Relaxed structures: Cs2TlSb

Films of Cs2TlSb were cut with (010) or (100) faces. Each has the bulk's composition, and bare surfaces. Indices refer to the conventional cell of the ordered crystal (Imm2). The in-plane lattice was held at the bulk's, and all atoms relaxed.

Cs2TlSb (Imm2), relaxed in HSE06 (our DFT code):
{"group": "Imm2", "cell": {"a": 4.642, "b": 6.424, "c": 12.513}, "sites": [["Cs", "2a", 0, 0, 0.193], ["Cs", "2b", 0, 0.5, 0.0087], ["Sb", "2a", 0, 0, 0.7644], ["Tl", "2b", 0, 0.5, 0.4145]]}

Cs2TlSb (Imm2), relaxed in WC (SIESTA):
{"group": "Imm2", "cell": {"a": 4.646, "b": 6.307, "c": 11.755}, "sites": [["Cs", "2a", 0, 0, 0.0036], ["Cs", "2b", 0, 0.5, 0.1923], ["Sb", "2b", 0, 0.5, 0.761], ["Tl", "2a", 0, 0, 0.4236]]}

The (010) surface of Cs2TlSb (Imm2), 9.4 Å film, relaxed in HSE06 (our DFT code):
12
Lattice="12.514 0 0 0 4.6428 0 0 0 19.2697" pbc="T T F"
Cs 7.15 2.321 5.626
Tl 11.496 2.321 6.178
Cs 2.124 0 6.569
Sb 9.699 0 6.607
Tl 4.917 0 9.635
Cs 12.22 0 9.635
Sb 2.97 2.321 9.635
Cs 8.325 2.321 9.635
Cs 2.124 0 12.701
Sb 9.699 0 12.663
Tl 11.496 2.321 13.091
Cs 7.15 2.321 13.643

The (010) surface of Cs2TlSb (Imm2), 9.4 Å film, relaxed in PBEsol (our DFT code):
12
Lattice="11.999 0 0 0 4.5935 0 0 0 19.2697" pbc="T T F"
Cs 6.59 2.297 6.04
Tl 11.041 2.297 6.386
Cs 2.082 0 6.598
Sb 9.242 0 6.675
Tl 4.907 0 9.635
Cs 11.819 0 9.635
Sb 2.975 2.297 9.635
Cs 8.084 2.297 9.635
Sb 9.242 0 12.594
Cs 2.082 0 12.671
Tl 11.041 2.297 12.884
Cs 6.59 2.297 13.23

The (010) surface of Cs2TlSb (Imm2), 9.4 Å film, relaxed in r2SCAN (our DFT code):
12
Lattice="12.3929 0 0 0 4.6542 0 0 0 19.2697" pbc="T T F"
Cs 6.886 2.327 5.947
Tl 11.382 2.327 6.277
Cs 2.112 0 6.567
Sb 9.579 0 6.633
Tl 5.009 0 9.635
Cs 12.167 0 9.635
Sb 3.069 2.327 9.635
Cs 8.344 2.327 9.635
Sb 9.579 0 12.637
Cs 2.112 0 12.703
Tl 11.382 2.327 12.992
Cs 6.886 2.327 13.322

The (010) surface of Cs2TlSb (Imm2), 9.4 Å film, relaxed in WC (SIESTA):
12
Lattice="11.756 0 0 0 4.6461 0 0 0 19.2697" pbc="T T F"
Cs 6.362 2.323 6.145
Tl 10.839 2.323 6.337
Cs 2.06 0 6.599
Sb 9.017 0 6.68
Tl 4.908 0 9.635
Cs 11.572 0 9.635
Sb 2.942 2.323 9.635
Cs 7.982 2.323 9.635
Sb 9.017 0 12.589
Cs 2.06 0 12.671
Tl 10.839 2.323 12.933
Cs 6.362 2.323 13.124

The (100) surface of Cs2TlSb (Imm2), 9.2 Å film, relaxed in HSE06 (our DFT code):
16
Lattice="6.426 0 0 0 12.514 0 0 0 19.8896" pbc="T T F"
Cs 3.213 3.453 5.228
Cs 0 8.006 6.474
Sb 0 4.242 6.998
Tl 3.213 12.039 7.041
Sb 3.213 9.512 8.216
Cs 0 0.933 8.69
Cs 3.213 3.298 9.321
Tl 0 5.585 9.522
Tl 3.213 11.842 10.368
Cs 0 9.555 10.569
Cs 3.213 7.19 11.199
Sb 0 3.255 11.674
Tl 0 5.782 12.849
Sb 3.213 10.499 12.891
Cs 3.213 1.749 13.415
Cs 0 9.71 14.662

The (100) surface of Cs2TlSb (Imm2), 9.2 Å film, relaxed in WC (SIESTA):
16
Lattice="6.3065 0 0 0 11.756 0 0 0 19.8896" pbc="T T F"
Cs 3.153 3.216 5.237
Cs 0 7.677 6.48
Sb 0 4.016 6.897
Tl 3.153 11.251 7.111
Sb 3.153 8.743 8.391
Cs 0 0.771 8.496
Cs 3.153 3.183 9.209
Tl 0 5.359 9.466
Tl 3.153 11.237 10.424
Cs 0 9.061 10.681
Cs 3.153 6.649 11.394
Sb 0 2.865 11.498
Tl 0 5.373 12.779
Sb 3.153 9.894 12.993
Cs 3.153 1.799 13.409
Cs 0 9.094 14.653
